Relaxed crystal structures

CaNiPd3O8 (R-3m), relaxed in r2SCAN+U:
{"group": "R-3m", "cell": {"a": 6.049, "c": 16.51}, "sites": [["Ca", "3a", 0, 0, 0], ["Ni", "3b", 0, 0, 0.5], ["Pd", "9d", 0.5, 0, 0.5], ["O", "6c", 0, 0, 0.227], ["O", "18h", 0.1605, 0.8395, 0.1032]]}

NiRuSbO6 (P42nm), relaxed in r2SCAN+U:
{"group": "P4_2nm", "cell": {"a": 4.611, "c": 9.172}, "sites": [["Ni", "2a", 0, 0, 0], ["Ru", "2a", 0, 0, 0.3329], ["Sb", "2a", 0, 0, 0.6691], ["O", "4c", 0.3098, 0.3098, 0.9985], ["O", "4c", 0.2993, 0.2993, 0.3305], ["O", "4c", 0.3041, 0.3041, 0.6733]]}

NiRhO(AsO4) (C2/c), relaxed in r2SCAN:
{"group": "C2/c", "cell": {"a": 7.861, "b": 7.881, "c": 7.175, "beta": 122.23}, "sites": [["Ni", "4a", 0, 0, 0], ["Rh", "4c", 0.25, 0.25, 0], ["As", "4e", 0, 0.3786, 0.25], ["O", "4e", 0, 0.8718, 0.25], ["O", "8f", 0.2963, 0.0013, 0.0923], ["O", "8f", 0.0663, 0.2423, 0.1181]]}
